Relaxed structures from a DFT study of an O vacancy holding one H in amorphous Ga-Zn oxide (Ga:Zn = 2:1)

They can include metastable forms and reference structures, such as a clean host or a free molecule. Learned potentials proposed many of the starting structures, and made any amorphous part.

A periodic cell (Ga48HO95Zn24, charge +1), relaxed in r2SCAN:
168
Lattice="12.9388 0 0 0 12.9388 0 0 0 12.9388" pbc="T T T"
Zn 10.169 3.375 0.021
O 3.755 5.347 0.024
O 10.189 12.439 0.011
Zn 0.451 2.984 0.091
O 1.307 8.854 0.128
O 7.436 1.261 0.206
Ga 5.394 4.501 0.274
O 4.239 8.332 0.284
O 8.887 4.793 0.446
Zn 3.73 12.699 0.525
Ga 9.131 0.831 0.782
O 6.972 9.344 0.948
Ga 5.189 9.77 0.947
O 11.774 10.135 1.057
Ga 9.98 6.113 1.183
Ga 4.149 6.772 1.22
Ga 1.027 7.392 1.171
O 5.857 6.016 1.281
O 5.288 3.096 1.41
O 1.852 12.429 1.384
Ga 6.206 1.519 1.545
O 10.331 2.078 1.499
Ga 10.561 11.548 1.636
O 9.747 7.835 1.719
O 4.94 0.262 1.871
O 0.457 2.518 1.942
O 2.574 7.078 2.211
O 12.518 7.45 2.238
O 12.044 12.596 2.227
Ga 11.873 1.512 2.32
Ga 11.251 8.83 2.329
Zn 8.298 8.977 2.304
O 9.002 12.634 2.27
O 10.701 5.051 2.483
O 4.814 9.821 2.745
O 9.883 10.21 2.781
Ga 0.76 11.924 2.8
O 2.863 4.375 2.858
Zn 6.562 5.744 3.007
O 1.186 10.106 3.111
O 7.115 1.558 3.216
Zn 4.373 3.355 3.23
Ga 1.266 3.554 3.223
Zn 3.06 10.203 3.226
Zn 11.981 6.155 3.626
O 8.245 6.202 3.697
Ga 7.856 12.816 3.665
O 0.617 5.158 3.799
Ga 2.212 6.098 3.789
Zn 4.7 12.909 3.786
Ga 9.507 4.9 3.9
O 7.518 9.055 4.049
O 11.798 1.761 4.16
O 5.873 4.24 4.222
O 11.651 8.97 4.244
Ga 6.008 10.067 4.197
O 6.407 11.854 4.188
O 3.425 11.645 4.446
Zn 9.987 1.837 4.526
O 0.846 12.63 4.51
O 4.707 1.811 4.561
O 8.866 3.337 4.6
Ga 0.524 9.124 4.602
Ga 6.538 2.579 4.706
Zn 10.052 9.962 4.697
Ga 4.995 6.16 4.765
O 1.472 2.722 4.866
O 1.413 7.532 4.966
O 8.937 0.356 5.078
O 10.75 5.687 5.068
Zn 7.73 7.464 5.114
Ga 0.341 1.278 5.262
O 3.245 5.771 5.359
O 5.175 9.272 5.666
Ga 2.171 11.745 5.799
H 5.617 8.415 5.86
O 0.972 10.28 5.977
O 9.135 10.675 6.142
Zn 3.703 1.694 6.207
O 6.135 6.784 6.168
O 7.054 2.327 6.447
Ga 1.189 3.602 6.537
Ga 9.893 6.225 6.538
O 9.201 7.936 6.47
O 2.06 0.553 6.619
Zn 8.749 3.312 6.626
Ga 2.121 6.597 6.615
Ga 9.051 12.439 6.678
O 12.766 2.284 6.831
O 8.367 5.18 6.811
O 0.672 5.332 7.009
O 2.903 3.213 7.131
Zn 4.119 9.383 7.313
O 3.332 11.107 7.253
Ga 9.179 9.455 7.534
O 10.633 12.781 7.481
Ga 6.765 5.752 7.565
O 2.475 8.15 7.625
Zn 0.958 9.354 7.643
O 4.851 0.892 7.687
O 7.575 12.643 7.796
Ga 6.633 1.331 7.921
O 9.845 2.495 7.897
Ga 11.444 1.506 8.016
O 10.704 5.685 8.095
O 3.055 5.755 8.228
O 5.69 4.457 8.298
O 12.713 7.816 8.281
Ga 1.52 0.801 8.401
Ga 3.843 4.128 8.403
Ga 12.514 6.018 8.392
Ga 4.108 12.307 8.395
O 12.795 0.166 8.494
O 10.648 10.035 8.484
O 4.897 8.197 8.642
O 7.713 9.796 8.57
Ga 11.646 11.667 8.735
O 7.605 6.696 8.937
Ga 3.386 7.324 9.128
O 0.168 10.384 9.093
Ga 7.243 11.451 9.209
Ga 9.35 6.196 9.329
Zn 6.655 8.325 9.339
O 1.513 2.313 9.442
Ga 11.769 8.887 9.45
O 5.382 11.513 9.498
O 2.657 12.716 9.463
O 7.145 2.028 9.585
O 11.52 2.162 9.838
Zn 9.608 2.956 9.778
O 10.262 7.667 9.895
O 4.079 3.26 10.079
Zn 6.054 3.554 10.051
O 12.823 5.322 10.074
Zn 1.708 11.096 10.107
Zn 0.048 3.351 10.241
O 9.092 4.734 10.421
O 10.962 12.216 10.384
O 3.166 9.825 10.474
Ga 2.732 2.246 10.845
O 2.752 6.915 10.797
O 7.906 12.101 10.753
Ga 4.823 10.463 10.949
O 6.233 9.258 11.022
Zn 7.763 1.028 11.162
Ga 11.226 0.869 11.259
O 11.87 9.006 11.306
Zn 9.572 11.338 11.399
O 9.612 1.86 11.635
O 1.745 3.656 11.695
O 6.446 4.466 11.715
Ga 10.19 8.095 11.705
Ga 2.357 5.41 11.8
Ga 12.287 5.645 11.839
O 0.753 11.408 11.798
Ga 8.048 5.358 11.854
O 8.278 7.179 11.892
Zn 2.806 8.58 11.894
O 2.714 0.919 12.144
O 9.202 9.599 12.061
O 11.876 3.912 12.245
Ga 7.526 8.847 12.229
O 12.693 1.19 12.379
Ga 12.867 9.95 12.531
O 10.969 6.645 12.58
Ga 1.127 0.016 12.686
O 4.659 11.103 12.701
O 0.896 6.035 12.811

A periodic cell (Ga48HO95Zn24, charge +1), relaxed in HSE06:
168
Lattice="12.9388 0 0 0 12.9388 0 0 0 12.9388" pbc="T T T"
Zn 10.168 3.359 0.018
O 3.759 5.345 0.019
O 10.163 12.421 0.04
Zn 0.447 2.981 0.087
O 1.3 8.832 0.117
O 7.458 1.261 0.227
Ga 5.399 4.507 0.271
O 4.237 8.328 0.297
O 8.905 4.797 0.43
Zn 3.739 12.704 0.52
Ga 9.133 0.811 0.822
O 6.976 9.33 0.936
Ga 5.199 9.761 0.944
O 11.779 10.127 1.059
Ga 9.99 6.113 1.177
Ga 4.147 6.765 1.222
Ga 1.024 7.381 1.167
O 5.846 6.007 1.291
O 5.301 3.099 1.399
O 1.856 12.445 1.382
O 10.345 2.062 1.49
Ga 6.218 1.528 1.552
Ga 10.576 11.541 1.646
O 9.755 7.827 1.725
O 4.944 0.282 1.863
O 0.454 2.523 1.944
O 2.569 7.059 2.205
O 12.52 7.448 2.234
O 12.06 12.589 2.221
Ga 11.883 1.502 2.317
Ga 11.254 8.827 2.327
Zn 8.302 8.974 2.296
O 9.023 12.641 2.318
O 10.689 5.058 2.488
O 4.825 9.828 2.739
O 9.888 10.207 2.774
Ga 0.778 11.928 2.802
O 2.857 4.367 2.871
Zn 6.556 5.716 3.015
O 1.2 10.115 3.112
O 7.104 1.556 3.234
Zn 4.377 3.357 3.218
Ga 1.262 3.551 3.227
Zn 3.075 10.203 3.24
Zn 11.982 6.148 3.623
O 8.234 6.193 3.704
Ga 7.852 12.821 3.688
O 0.617 5.155 3.793
Ga 2.206 6.095 3.787
Zn 4.704 12.907 3.776
Ga 9.508 4.912 3.91
O 7.521 9.056 4.042
O 11.797 1.734 4.153
O 5.873 4.221 4.218
O 11.664 8.986 4.232
Ga 6.016 10.062 4.189
O 6.408 11.847 4.182
O 3.415 11.658 4.439
Zn 9.987 1.827 4.523
O 0.846 12.632 4.511
O 4.691 1.802 4.57
O 8.906 3.345 4.614
Ga 0.53 9.13 4.593
Ga 6.5 2.562 4.723
Zn 10.069 9.979 4.691
Ga 4.985 6.183 4.768
O 1.454 2.726 4.869
O 1.401 7.532 4.961
O 8.927 0.362 5.099
O 10.742 5.719 5.068
Zn 7.729 7.467 5.11
Ga 0.337 1.277 5.258
O 3.238 5.795 5.356
O 5.177 9.264 5.652
H 5.616 8.411 5.849
Ga 2.172 11.746 5.798
O 0.981 10.279 5.97
O 9.159 10.683 6.145
Zn 3.694 1.688 6.223
O 6.132 6.789 6.172
O 7.042 2.325 6.454
Ga 1.181 3.596 6.542
Ga 9.886 6.237 6.54
O 9.194 7.942 6.481
O 2.054 0.546 6.625
Zn 8.736 3.319 6.626
Ga 2.106 6.597 6.611
Ga 9.045 12.439 6.69
O 12.76 2.279 6.823
O 8.367 5.191 6.822
O 0.668 5.326 7.019
O 2.897 3.222 7.128
O 3.344 11.108 7.24
Zn 4.109 9.373 7.294
Ga 9.181 9.464 7.533
O 10.608 12.787 7.515
Ga 6.765 5.762 7.566
O 2.462 8.144 7.622
Zn 0.943 9.354 7.637
O 4.847 0.879 7.691
O 7.566 12.644 7.798
Ga 6.622 1.326 7.928
O 9.855 2.515 7.895
Ga 11.439 1.509 8.01
O 10.698 5.708 8.094
O 3.049 5.756 8.221
O 5.683 4.476 8.301
O 12.707 7.818 8.29
Ga 1.513 0.781 8.405
Ga 3.841 4.136 8.396
Ga 12.505 6.024 8.392
Ga 4.105 12.295 8.396
O 12.784 0.161 8.473
O 10.646 10.038 8.489
O 4.878 8.203 8.644
O 7.714 9.809 8.564
Ga 11.637 11.671 8.751
O 7.602 6.709 8.932
Ga 3.377 7.318 9.12
O 0.162 10.386 9.091
Ga 7.237 11.455 9.21
Ga 9.342 6.212 9.327
Zn 6.643 8.34 9.323
O 1.522 2.292 9.441
Ga 11.767 8.894 9.452
O 5.38 11.511 9.505
O 2.649 12.693 9.452
O 7.105 2.014 9.595
O 11.542 2.168 9.825
Zn 9.641 2.978 9.775
O 10.266 7.669 9.896
Zn 6.043 3.559 10.05
O 4.069 3.27 10.07
O 12.81 5.322 10.07
Zn 1.705 11.083 10.12
Zn 0.07 3.356 10.228
O 9.087 4.747 10.408
O 10.975 12.22 10.404
O 3.172 9.829 10.496
O 7.91 12.106 10.744
Ga 2.734 2.25 10.84
O 2.757 6.903 10.791
O 6.234 9.257 11.022
Ga 4.828 10.463 10.956
Ga 11.239 0.887 11.239
Zn 7.774 1.031 11.165
O 11.87 9.009 11.305
Zn 9.566 11.348 11.413
O 9.625 1.864 11.605
O 1.746 3.658 11.685
O 6.451 4.473 11.716
Ga 10.196 8.096 11.7
Ga 2.359 5.409 11.801
Ga 8.055 5.358 11.849
Ga 12.287 5.639 11.836
O 0.761 11.398 11.816
O 8.281 7.175 11.889
Zn 2.812 8.567 11.895
O 9.201 9.591 12.046
O 2.716 0.918 12.13
O 11.876 3.914 12.248
Ga 7.532 8.84 12.218
O 12.7 1.185 12.369
Ga 12.869 9.94 12.535
O 10.976 6.647 12.575
Ga 1.133 0.014 12.682
O 4.673 11.099 12.707
O 0.896 6.029 12.804

A periodic cell (Ga48HO95Zn24, charge +1), relaxed in r2SCAN:
168
Lattice="12.9388 0 0 0 12.9388 0 0 0 12.9388" pbc="T T T"
Zn 0.589 3.103 0.056
O 4.218 8.418 0.118
O 10.07 12.418 0.11
O 7.484 1.203 0.223
O 1.232 8.998 0.223
Ga 5.312 4.396 0.284
O 8.984 4.876 0.508
Zn 3.704 12.714 0.519
Ga 9.26 1.041 0.713
Ga 4.179 6.794 0.88
O 6.874 9.243 0.913
Ga 5.123 9.788 0.973
Ga 1.065 7.397 1.084
O 11.594 10.23 1.131
O 5.214 2.887 1.278
Ga 10.069 6.194 1.279
O 10.499 2.294 1.356
O 1.855 12.457 1.426
Ga 6.228 1.355 1.541
O 5.626 5.822 1.53
O 9.77 7.956 1.804
Ga 10.489 11.709 1.77
O 4.932 0.128 1.885
O 0.561 2.573 1.901
O 2.687 7.039 2.006
Ga 11.942 1.608 2.23
Zn 8.224 9.055 2.235
O 12.105 12.676 2.19
O 12.629 7.508 2.265
Ga 11.356 8.808 2.268
O 9.364 0.287 2.487
O 10.931 5.206 2.529
O 2.98 4.188 2.801
O 4.713 9.621 2.769
O 9.151 10.774 2.809
Ga 0.785 12.019 2.861
Zn 6.733 5.309 3.034
O 7.063 1.217 3.232
Zn 4.449 3.085 3.164
Ga 1.276 3.557 3.249
O 1.091 10.189 3.215
Zn 2.989 10.124 3.32
Ga 2.558 5.886 3.423
O 8.345 6.052 3.607
Ga 7.993 12.42 3.575
O 0.85 5.27 3.738
Zn 4.803 12.73 3.807
Ga 9.721 4.823 3.87
Zn 12.209 6.337 3.869
Zn 9.823 1.546 4.03
O 5.99 3.911 4.002
O 11.36 9.44 4.024
O 11.752 1.862 4.069
O 7.534 8.905 4.078
O 6.426 11.552 4.117
Ga 5.902 9.779 4.273
O 9.04 3.236 4.447
Zn 9.54 9.923 4.548
O 3.387 11.599 4.473
O 4.706 1.636 4.594
O 0.837 12.732 4.579
Ga 6.558 2.309 4.673
Ga 0.169 9.447 4.688
O 1.444 2.787 4.908
O 3.096 6.591 5.014
O 8.88 0.189 5.063
O 10.86 5.639 5.12
Zn 7.851 7.286 5.067
O 0.366 7.676 5.14
Ga 0.206 1.394 5.202
O 4.896 8.868 5.588
Ga 2.175 11.826 5.847
O 6.384 6.444 6.014
Ga 4.664 7.043 6.061
O 0.935 10.385 6.082
Ga 1.619 6.865 6.176
O 9.09 10.602 6.221
Zn 3.798 1.713 6.283
O 7.136 2.266 6.405
Zn 8.921 3.142 6.397
O 9.259 7.839 6.495
Ga 1.279 3.593 6.633
Ga 9.976 6.133 6.59
O 2.184 0.595 6.701
Ga 9.115 12.383 6.686
O 12.823 2.283 6.872
O 8.539 4.987 6.876
O 3.056 3.372 7.094
O 0.796 5.37 7.057
H 4.105 6.111 7.207
Zn 4.13 9.46 7.33
O 3.356 11.148 7.3
O 10.735 12.736 7.438
Ga 6.901 5.506 7.533
O 2.372 7.952 7.513
Ga 9.19 9.367 7.568
O 4.968 0.903 7.72
Zn 0.979 9.362 7.718
O 9.853 2.398 7.838
Ga 6.763 1.324 7.933
O 7.672 12.619 7.853
Ga 11.466 1.502 8.035
O 10.787 5.662 8.171
O 12.686 7.874 8.319
Ga 1.519 0.858 8.412
O 5.783 4.325 8.384
Ga 12.58 6.073 8.441
Ga 4.129 12.373 8.45
Ga 3.946 3.958 8.599
O 4.783 8.136 8.571
O 7.681 9.704 8.566
O 10.601 10.045 8.57
O 12.809 0.212 8.651
Ga 11.638 11.681 8.779
O 7.624 6.626 8.872
Ga 3.269 7.192 9.07
O 0.16 10.42 9.141
Ga 7.272 11.382 9.206
Zn 6.578 8.226 9.264
O 1.572 2.42 9.378
O 3.131 5.351 9.448
Ga 9.368 6.166 9.357
Ga 11.75 8.92 9.513
O 5.414 11.519 9.488
O 2.679 12.828 9.507
O 7.384 2.044 9.588
Zn 9.467 2.924 9.669
O 11.5 2.266 9.825
O 10.277 7.636 9.944
O 4.297 2.817 10.076
O 0.018 5.4 10.095
Zn 6.171 3.463 10.163
Zn 1.65 11.252 10.163
Zn 0.087 3.405 10.259
O 10.924 12.281 10.413
O 9.108 4.71 10.47
O 3.141 10.065 10.499
O 2.44 7.301 10.714
Ga 2.759 2.185 10.844
O 7.886 12.028 10.777
O 6.186 9.218 10.942
Ga 4.842 10.507 10.963
Zn 7.807 0.946 11.19
Ga 11.276 0.963 11.204
Ga 2.446 5.5 11.336
O 11.803 9.084 11.369
Zn 9.577 11.357 11.47
O 1.856 3.684 11.635
O 9.643 1.859 11.697
Ga 10.148 8.104 11.737
O 6.518 4.395 11.825
Ga 12.378 5.758 11.849
Ga 8.079 5.351 11.918
O 8.255 7.176 11.905
Zn 2.656 8.813 11.859
O 0.643 11.489 11.853
O 9.141 9.598 12.069
O 2.664 0.907 12.185
O 11.998 4 12.171
Ga 7.463 8.85 12.169
O 12.69 1.283 12.391
O 3.881 5.427 12.581
O 11.031 6.723 12.646
Ga 12.757 10.048 12.608
O 1.029 6.074 12.724
O 4.71 11.143 12.721
Ga 1.071 0.071 12.766
Zn 10.275 3.529 12.815

A periodic cell (Ga48HO95Zn24, charge +1), relaxed in HSE06:
168
Lattice="12.9388 0 0 0 12.9388 0 0 0 12.9388" pbc="T T T"
Zn 0.587 3.098 0.056
O 4.226 8.407 0.133
O 10.058 12.406 0.125
O 7.491 1.206 0.233
O 1.226 8.98 0.214
Ga 5.327 4.404 0.281
O 9.001 4.882 0.491
Zn 3.708 12.714 0.522
Ga 9.261 1.027 0.721
Ga 4.177 6.784 0.884
O 6.886 9.238 0.908
Ga 5.137 9.776 0.971
Ga 1.062 7.386 1.079
O 11.599 10.225 1.13
O 5.241 2.904 1.282
Ga 10.079 6.197 1.267
O 10.503 2.272 1.357
O 1.85 12.47 1.424
Ga 6.239 1.367 1.548
O 5.625 5.821 1.531
O 9.779 7.952 1.803
Ga 10.493 11.703 1.776
O 4.929 0.161 1.884
O 0.553 2.571 1.906
O 2.682 7.017 2
Ga 11.944 1.596 2.236
Zn 8.233 9.057 2.239
O 12.104 12.668 2.199
O 12.63 7.508 2.257
Ga 11.36 8.807 2.265
O 9.356 0.281 2.492
O 10.918 5.213 2.529
O 2.973 4.177 2.817
O 4.721 9.629 2.763
O 9.169 10.771 2.819
Ga 0.79 12.024 2.863
Zn 6.726 5.298 3.041
O 7.06 1.221 3.245
Zn 4.452 3.085 3.161
O 1.101 10.199 3.215
Ga 1.271 3.55 3.25
Zn 3 10.133 3.329
Ga 2.55 5.875 3.421
O 8.333 6.048 3.617
Ga 7.993 12.427 3.584
O 0.845 5.263 3.72
Zn 4.808 12.735 3.803
Ga 9.718 4.838 3.873
Zn 12.213 6.336 3.866
Zn 9.816 1.552 4.031
O 5.987 3.903 4.013
O 11.378 9.431 4.021
O 11.751 1.841 4.068
O 7.529 8.905 4.072
O 6.431 11.549 4.107
Ga 5.908 9.778 4.263
O 9.066 3.249 4.457
O 3.385 11.61 4.472
O 4.701 1.635 4.606
Zn 9.571 9.937 4.556
O 0.84 12.738 4.577
Ga 6.538 2.303 4.686
Ga 0.184 9.445 4.679
O 1.427 2.793 4.91
O 3.092 6.573 5.011
O 8.884 0.183 5.066
O 10.848 5.666 5.116
Zn 7.841 7.292 5.067
O 0.388 7.68 5.137
Ga 0.204 1.393 5.202
O 4.894 8.863 5.572
Ga 2.179 11.829 5.847
O 6.372 6.445 6.014
Ga 4.658 7.041 6.041
O 0.942 10.387 6.072
Ga 1.623 6.859 6.179
O 9.098 10.606 6.224
Zn 3.791 1.711 6.298
O 7.133 2.257 6.408
Zn 8.905 3.16 6.403
O 9.249 7.848 6.5
Ga 1.269 3.59 6.634
Ga 9.967 6.147 6.587
O 2.18 0.59 6.708
Ga 9.104 12.384 6.691
O 12.819 2.281 6.868
O 8.53 5.006 6.876
O 3.041 3.373 7.105
O 0.79 5.368 7.055
H 4.095 6.131 7.211
Zn 4.136 9.458 7.314
O 3.374 11.151 7.287
Ga 6.895 5.522 7.535
O 2.364 7.946 7.515
O 10.706 12.741 7.466
Ga 9.185 9.374 7.57
O 4.965 0.899 7.732
Zn 0.961 9.358 7.704
O 9.864 2.421 7.835
O 7.659 12.619 7.85
Ga 6.756 1.322 7.938
Ga 11.46 1.502 8.03
O 10.778 5.685 8.162
O 12.682 7.872 8.325
Ga 1.513 0.843 8.418
O 5.774 4.343 8.381
Ga 12.57 6.074 8.436
Ga 4.127 12.368 8.453
O 12.798 0.205 8.619
Ga 3.943 3.968 8.596
O 4.773 8.146 8.577
O 7.677 9.717 8.562
O 10.6 10.043 8.567
Ga 11.629 11.682 8.787
O 7.62 6.639 8.868
Ga 3.268 7.195 9.066
O 0.153 10.419 9.134
Ga 7.265 11.389 9.204
Zn 6.569 8.24 9.264
O 1.565 2.396 9.392
O 3.13 5.356 9.444
Ga 9.361 6.178 9.35
Ga 11.749 8.924 9.51
O 5.412 11.524 9.499
O 2.67 12.804 9.495
O 7.371 2.042 9.589
Zn 9.478 2.928 9.667
O 11.502 2.253 9.822
O 10.277 7.638 9.941
O 4.287 2.829 10.072
O 12.932 5.393 10.084
Zn 6.163 3.47 10.155
Zn 1.649 11.234 10.169
Zn 0.086 3.401 10.257
O 10.941 12.274 10.429
O 9.099 4.719 10.451
O 3.151 10.068 10.525
O 2.453 7.293 10.714
Ga 2.758 2.194 10.846
O 7.894 12.037 10.764
O 6.192 9.224 10.952
Ga 4.849 10.512 10.974
Zn 7.808 0.949 11.194
Ga 11.28 0.962 11.201
Ga 2.457 5.5 11.337
O 11.804 9.084 11.363
Zn 9.571 11.36 11.476
O 1.858 3.688 11.633
O 9.65 1.85 11.696
Ga 10.154 8.102 11.728
O 6.524 4.406 11.822
Ga 12.382 5.75 11.843
Ga 8.089 5.351 11.909
O 8.258 7.172 11.899
Zn 2.669 8.799 11.866
O 0.653 11.477 11.865
O 9.144 9.588 12.058
O 2.667 0.906 12.175
O 12 3.998 12.173
Ga 7.472 8.843 12.168
O 12.698 1.274 12.381
O 3.886 5.422 12.583
O 11.038 6.722 12.635
Ga 12.759 10.038 12.608
O 1.028 6.074 12.713
O 4.721 11.137 12.734
Ga 1.079 0.067 12.757
Zn 10.282 3.514 12.827
